Relaxed surfaces of IrVO4 (Cmcm)

Miller indices refer to the conventional cell with roughly a = 5.6 Å, b = 8.4 Å, c = 6.3 Å. A slab's termination, or an adsorbate's site, needn't be the most stable one. Unless it was free, the lattice is the bulk crystal's, which may come from another functional.

A (010) slab with H2O added as an adsorbate (2 H, 8 Ir, 33 O and 8 V atoms), relaxed in r2SCAN+U with the first 16 atoms held:
51
Lattice="5.5318 6.3567 0 -5.5318 6.3567 0 0 0 22.9902" pbc="T T F"
O -3.704 4.426 5.776
O 1.83 4.427 5.776
O -1.14 4.933 6.523
O -1.14 11.289 6.526
Ir 0.309 3.868 6.579
Ir 0.308 10.222 6.582
O 0.087 2.196 7.297
V -2.746 4.822 7.31
V 2.786 4.824 7.311
O 0.087 8.55 7.297
O -2.929 6.222 8.22
O 2.606 6.225 8.221
O -2.702 3.491 8.329
O 2.828 3.494 8.331
O -0.035 6.281 8.683
O -0.037 12.64 8.68
V -0.008 1.469 8.958
V -0.001 7.823 8.96
O -4.027 8.025 9.935
O -1.517 8.011 9.94
O 3.999 8.013 9.933
O 1.494 8.024 9.967
Ir 2.732 6.442 10.212
Ir -2.799 6.456 10.232
Ir -2.752 3.273 10.287
Ir 2.787 3.259 10.274
O 1.507 4.821 10.547
O 4.026 4.839 10.535
O -4.03 4.847 10.587
O -1.512 4.853 10.569
V 0.004 4.556 11.527
V -0.023 10.992 11.555
O 0.027 2.997 11.722
O 0.012 9.448 11.825
O 2.715 6.678 12.164
O -2.863 6.818 12.155
O -2.645 9.389 12.227
O -2.635 3.081 12.283
V 2.744 8.02 13.174
O 0.038 5.104 13.257
V -2.787 8.059 13.277
O -0.203 11.664 13.251
Ir -0.146 6.802 13.904
Ir -0.3 0.654 13.96
O 1.158 8.063 13.977
O 1.186 1.649 14.158
H -1.606 10.408 14.242
O -1.707 7.259 14.635
O 3.712 7.648 14.705
O -2.216 9.803 14.692
H -1.788 9.549 15.516

A (010) slab with NH3 added as an adsorbate (3 H, 8 Ir, 1 N, 32 O and 8 V atoms), relaxed in r2SCAN+U with the first 16 atoms held:
52
Lattice="5.5318 6.3567 0 -5.5318 6.3567 0 0 0 22.9902" pbc="T T F"
O -3.704 4.426 5.776
O 1.83 4.427 5.776
O -1.14 4.933 6.523
O -1.14 11.289 6.526
Ir 0.309 3.868 6.579
Ir 0.308 10.222 6.582
O 0.087 2.196 7.297
V -2.746 4.822 7.31
V 2.786 4.824 7.311
O 0.087 8.55 7.297
O -2.929 6.222 8.22
O 2.606 6.225 8.221
O -2.702 3.491 8.329
O 2.828 3.494 8.331
O -0.035 6.281 8.683
O -0.037 12.64 8.68
V -0.011 1.469 8.957
V -0.005 7.824 8.961
O -4.033 8.025 9.935
O -1.524 8.016 9.938
O 4.002 8.01 9.94
O 1.496 8.026 9.963
Ir 2.728 6.441 10.208
Ir -2.802 6.461 10.242
Ir -2.744 3.273 10.291
Ir 2.777 3.262 10.272
O 1.496 4.823 10.546
O 4.018 4.837 10.526
O -4.027 4.844 10.588
O -1.509 4.859 10.583
V 0.005 4.563 11.548
V -0.027 10.971 11.538
O 0.036 3.003 11.742
O -0.001 9.423 11.786
O 2.713 6.646 12.164
O -2.885 6.846 12.158
O -2.696 9.401 12.221
O -2.594 3.089 12.288
V 2.776 8.009 13.15
O -0.186 11.625 13.23
O 0.097 5.091 13.296
V -2.875 8.098 13.29
Ir -0.106 6.825 13.864
O 1.175 8.098 13.919
Ir -0.368 0.592 13.961
O 1.116 1.569 14.215
O -1.66 7.379 14.541
H 2.05 4.096 14.627
H -1.843 10.373 14.605
O 3.644 7.567 14.728
N 2.845 3.482 14.789
H -2.685 9.566 15.765

A (010) slab with NH3 added as an adsorbate (3 H, 8 Ir, 1 N, 32 O and 8 V atoms), relaxed in r2SCAN+U with the first 16 atoms held:
52
Lattice="5.5318 6.3567 0 -5.5318 6.3567 0 0 0 22.9902" pbc="T T F"
O -3.704 4.426 5.776
O 1.83 4.427 5.776
O -1.14 4.933 6.523
O -1.14 11.289 6.526
Ir 0.309 3.868 6.579
Ir 0.308 10.222 6.582
O 0.087 2.196 7.297
V -2.746 4.822 7.31
V 2.786 4.824 7.311
O 0.087 8.55 7.297
O -2.929 6.222 8.22
O 2.606 6.225 8.221
O -2.702 3.491 8.329
O 2.828 3.494 8.331
O -0.035 6.281 8.683
O -0.037 12.64 8.68
V -0.01 1.469 8.956
V -0.004 7.824 8.961
O -4.03 8.025 9.932
O -1.522 8.013 9.942
O 4.001 8.011 9.937
O 1.496 8.026 9.964
Ir 2.729 6.441 10.208
Ir -2.803 6.458 10.241
Ir -2.744 3.274 10.291
Ir 2.778 3.261 10.272
O 1.499 4.822 10.546
O 4.02 4.837 10.53
O -4.028 4.843 10.589
O -1.51 4.86 10.587
V 0.008 4.56 11.547
V -0.027 10.979 11.545
O 0.035 2.999 11.727
O -0.001 9.433 11.805
O 2.72 6.654 12.161
O -2.897 6.847 12.154
O -2.696 9.4 12.222
O -2.6 3.09 12.289
V 2.777 8.011 13.153
O -0.19 11.646 13.237
O 0.13 5.063 13.302
V -2.868 8.091 13.291
Ir -0.104 6.796 13.857
O 1.17 8.078 13.914
Ir -0.358 0.612 13.972
O 1.128 1.59 14.226
O -1.661 7.334 14.538
H -1.713 10.315 14.548
H 2.19 4.115 14.616
O 3.652 7.59 14.732
N 2.958 3.468 14.771
H -2.558 9.574 15.752

A (010) slab (8 Ir, 32 O and 8 V atoms), relaxed in r2SCAN+U with the first 16 atoms held:
48
Lattice="5.5318 6.3567 0 -5.5318 6.3567 0 0 0 22.9902" pbc="T T F"
O -3.704 4.426 5.776
O 1.83 4.427 5.776
O -1.14 4.933 6.523
O -1.14 11.289 6.526
Ir 0.309 3.868 6.579
Ir 0.308 10.222 6.582
O 0.087 2.196 7.297
V -2.746 4.822 7.31
V 2.786 4.824 7.311
O 0.087 8.55 7.297
O -2.929 6.222 8.22
O 2.606 6.225 8.221
O -2.702 3.491 8.329
O 2.828 3.494 8.331
O -0.035 6.281 8.683
O -0.037 12.64 8.68
V -0.003 1.469 8.96
V -0.002 7.824 8.961
O -1.517 8.008 9.947
O 4.015 8.009 9.948
O -4.035 8.021 9.963
O 1.497 8.021 9.965
Ir -2.799 6.441 10.212
Ir 2.734 6.441 10.213
Ir -2.743 3.262 10.281
Ir 2.788 3.263 10.281
O -4.025 4.83 10.545
O -1.507 4.842 10.529
O 1.507 4.831 10.546
O 4.025 4.842 10.529
V -0.008 4.647 11.533
V -0.008 11.003 11.532
O 0.027 3.104 11.811
O 0.026 9.461 11.811
O -2.84 6.67 12.163
O 2.692 6.671 12.163
O -2.614 3.044 12.272
O -2.613 9.401 12.273
O -0.098 5.372 13.197
V -2.797 8.001 13.183
V 2.736 8.001 13.184
O -0.1 11.729 13.196
Ir -0.32 0.688 13.913
Ir -0.319 7.044 13.914
O 1.129 1.754 13.967
O 1.13 8.109 13.97
O -1.84 7.602 14.718
O 3.692 7.604 14.719
